Relaxed structures: Pnma CaMnO3(001) on Fm-3m HfO2(110)

1 cell of CaMnO3(001) on 2 of HfO2(110), with [100] along [001]; the film is strained by −3.8% and −4.6% in the plane and +3.2% along its normal. The learned potential PET-MAD placed the film on the substrate, for up to three pairs of terminations. DFT then relaxed up to 6 Å on each side of the interface, with the rest of the substrate held and the rest of the film rigid, and the same atoms of each slab alone.

The interface (18 Ca, 22 Hf, 18 Mn and 98 O atoms), relaxed in r2SCAN+rVV10:
156
Lattice="0 5.0379 0 -7.1247 0 0 0 0 57.6" pbc="T T F"
O -5.343 1.212 6.989
O -1.781 1.212 6.989
O -5.343 3.824 6.986
O -1.781 3.824 6.986
Hf -7.124 5.034 7.244
Hf -3.561 5.034 7.244
Hf -5.342 2.517 8.641
Hf -1.779 2.517 8.641
O -7.124 1.262 8.814
O -3.561 1.262 8.814
O -7.123 3.763 8.813
O -3.56 3.763 8.813
O -5.343 1.262 10.594
O -1.78 1.262 10.594
O -5.343 3.783 10.593
O -1.781 3.783 10.593
Hf -3.563 0 10.665
Hf -0.001 0 10.665
O -3.562 1.26 12.379
O 0 1.26 12.379
Hf -5.343 2.519 12.379
Hf -1.781 2.519 12.379
O -3.562 3.779 12.379
O 0 3.779 12.379
Hf -3.562 0 14.16
Hf 0 0 14.16
O -5.343 1.26 14.16
O -1.781 1.26 14.16
O -5.343 3.779 14.16
O -1.781 3.779 14.16
O -3.562 1.26 15.941
O 0 1.26 15.941
Hf -5.343 2.519 15.941
Hf -1.781 2.519 15.941
O -3.562 3.779 15.941
O 0 3.779 15.941
Hf -3.562 0 17.723
Hf 0 0 17.723
O -5.343 1.26 17.723
O -1.781 1.26 17.723
O -5.343 3.779 17.723
O -1.781 3.779 17.723
O -3.562 1.26 19.504
O 0 1.26 19.504
Hf -5.343 2.519 19.504
Hf -1.781 2.519 19.504
O -3.562 3.779 19.504
O 0 3.779 19.504
O -5.344 1.024 21.245
Hf -7.123 5.004 21.248
Hf -3.564 5.004 21.248
O -1.782 1.039 21.296
O -5.344 3.549 21.332
O -1.782 3.554 21.316
O -7.1 1.443 23.077
O -3.588 1.443 23.077
O -3.548 3.937 23.1
O -0.015 3.937 23.1
Hf -1.782 2.562 23.231
Hf -5.344 2.587 23.253
Hf -7.102 0.088 24.72
Hf -3.586 0.088 24.72
O -1.782 1.153 24.827
O -5.344 1.212 24.91
O -5.344 3.749 24.969
O -1.782 3.716 24.996
O -7.031 4.848 26.838
O -3.658 4.849 26.839
Ca -1.782 3.652 27.274
O -1.783 1.253 27.609
Ca -5.344 3.605 27.555
Mn -3.518 1.108 28.076
Mn -0.046 1.109 28.072
O -5.344 1.309 28.181
O -3.305 2.774 28.933
O -0.259 2.774 28.931
O -3.348 0.263 29.592
O -0.218 0.263 29.587
O -5.345 3.742 30.097
Mn -7.119 3.711 30.54
Mn -3.57 3.708 30.546
Ca -5.346 1.067 30.61
Ca -1.782 1.392 30.677
O -1.782 3.706 30.96
O -6.867 2.301 31.745
O -3.821 2.291 31.735
O -6.846 4.801 32.103
O -3.841 4.791 32.117
O -1.778 1.148 32.896
Mn -7.124 1.189 33.286
Mn -3.562 1.19 33.287
Ca -5.358 3.594 33.292
Ca -1.764 3.823 33.281
O -5.344 1.229 33.674
O -3.299 2.626 34.446
O -0.249 2.59 34.475
O -3.302 0.107 34.831
O -0.246 0.071 34.802
O -5.345 3.742 35.602
Ca -5.358 1.075 35.987
Ca -1.765 1.304 35.998
Mn -3.562 3.708 35.993
Mn 0.001 3.709 35.993
O -1.778 3.673 36.38
O -6.877 2.308 37.181
O -3.822 2.271 37.152
O -6.874 4.827 37.506
O -3.825 4.79 37.536
O -1.778 1.148 38.307
Mn -7.124 1.189 38.697
Mn -3.562 1.19 38.699
Ca -5.358 3.594 38.703
Ca -1.764 3.823 38.692
O -5.344 1.229 39.085
O -3.299 2.626 39.858
O -0.249 2.59 39.886
O -3.302 0.107 40.242
O -0.246 0.071 40.214
O -5.345 3.742 41.013
Ca -5.358 1.075 41.398
Ca -1.765 1.304 41.409
Mn -3.562 3.708 41.404
Mn 0.001 3.709 41.405
O -1.778 3.673 41.792
O -6.877 2.308 42.593
O -3.822 2.271 42.563
O -6.874 4.827 42.918
O -3.825 4.79 42.947
O -1.778 1.148 43.718
Mn -7.124 1.189 44.109
Mn -3.562 1.19 44.11
Ca -5.358 3.594 44.115
Ca -1.764 3.823 44.103
O -5.344 1.229 44.497
O -3.298 2.606 45.277
O -0.262 2.594 45.292
O -3.303 0.075 45.649
O -0.256 0.062 45.637
O -5.341 3.728 46.413
Ca -5.342 1.021 46.738
Ca -1.776 1.259 46.849
Mn -7.114 3.698 46.845
Mn -3.566 3.7 46.837
O -1.778 3.65 47.255
O -6.89 2.179 47.869
O -3.789 2.178 47.862
O -6.828 4.73 48.434
O -3.854 4.729 48.437
O -1.778 0.911 49.334
Mn -7.05 1.288 49.432
Mn -3.634 1.286 49.427
Ca -1.778 3.684 49.598
Ca -5.341 3.677 50.022
O -5.343 0.936 50.105
O -3.451 2.611 50.559
O -0.108 2.614 50.565

The strained slab of Pnma CaMnO3(001) alone (18 Ca, 18 Mn and 54 O atoms), relaxed in r2SCAN+rVV10:
90
Lattice="0 5.0379 0 -7.1247 0 0 0 0 38.4" pbc="T T F"
O -7.009 4.662 7.362
O -3.675 4.667 7.366
O -1.778 1.292 7.906
Ca -1.78 3.647 8.085
Mn -3.518 0.973 8.439
Mn -0.041 0.969 8.433
Ca -5.341 3.591 8.414
O -5.344 1.264 8.585
O -3.315 2.651 9.521
O -0.247 2.65 9.525
O -3.312 0.163 10
O -0.255 0.162 9.994
O -5.343 3.738 10.675
Ca -5.346 1.064 11.05
Ca -1.781 1.338 11.137
Mn -3.555 3.662 11.066
Mn -0.009 3.664 11.06
O -1.782 3.673 11.479
O -3.828 2.249 12.247
O -6.859 2.262 12.259
O -6.851 4.777 12.6
O -3.835 4.764 12.616
O -1.778 1.107 13.396
Mn -3.562 1.149 13.788
Mn 0.001 1.148 13.786
Ca -5.358 3.553 13.792
Ca -1.764 3.782 13.781
O -5.345 1.188 14.174
O -3.299 2.585 14.947
O -0.25 2.549 14.975
O -0.246 0.03 15.303
O -3.302 0.066 15.332
O -5.345 3.701 16.102
Ca -5.358 1.034 16.487
Ca -1.765 1.263 16.498
Mn -3.562 3.667 16.493
Mn 0.001 3.668 16.494
O -1.778 3.632 16.881
O -3.822 2.23 17.652
O -6.877 2.267 17.682
O -3.825 4.749 18.037
O -6.874 4.786 18.007
O -1.778 1.107 18.808
Mn -3.562 1.149 19.199
Mn 0.001 1.148 19.198
Ca -5.358 3.553 19.204
Ca -1.764 3.782 19.192
O -5.345 1.188 19.586
O -0.25 2.549 20.386
O -3.299 2.585 20.358
O -0.246 0.03 20.714
O -3.302 0.066 20.743
O -5.345 3.701 21.514
Ca -5.358 1.034 21.898
Ca -1.765 1.263 21.909
Mn -3.562 3.667 21.904
Mn 0.001 3.668 21.905
O -1.778 3.632 22.292
O -3.822 2.23 23.064
O -6.877 2.267 23.093
O -3.825 4.749 23.448
O -6.874 4.786 23.418
O -1.778 1.107 24.219
Mn -3.562 1.149 24.61
Mn 0.001 1.148 24.609
Ca -5.358 3.553 24.615
Ca -1.764 3.782 24.604
O -5.345 1.188 24.997
O -3.298 2.565 25.777
O -0.262 2.553 25.793
O -3.303 0.034 26.149
O -0.256 0.021 26.138
O -5.341 3.687 26.913
Ca -5.342 0.98 27.238
Ca -1.776 1.218 27.349
Mn -7.114 3.657 27.345
Mn -3.566 3.658 27.338
O -1.778 3.608 27.756
O -6.89 2.138 28.369
O -3.789 2.137 28.362
O -6.828 4.689 28.934
O -3.854 4.688 28.938
O -1.778 0.87 29.834
Mn -7.05 1.246 29.932
Mn -3.634 1.245 29.927
Ca -1.779 3.643 30.099
Ca -5.341 3.636 30.522
O -5.343 0.895 30.605
O -3.451 2.57 31.06
O -0.108 2.573 31.065
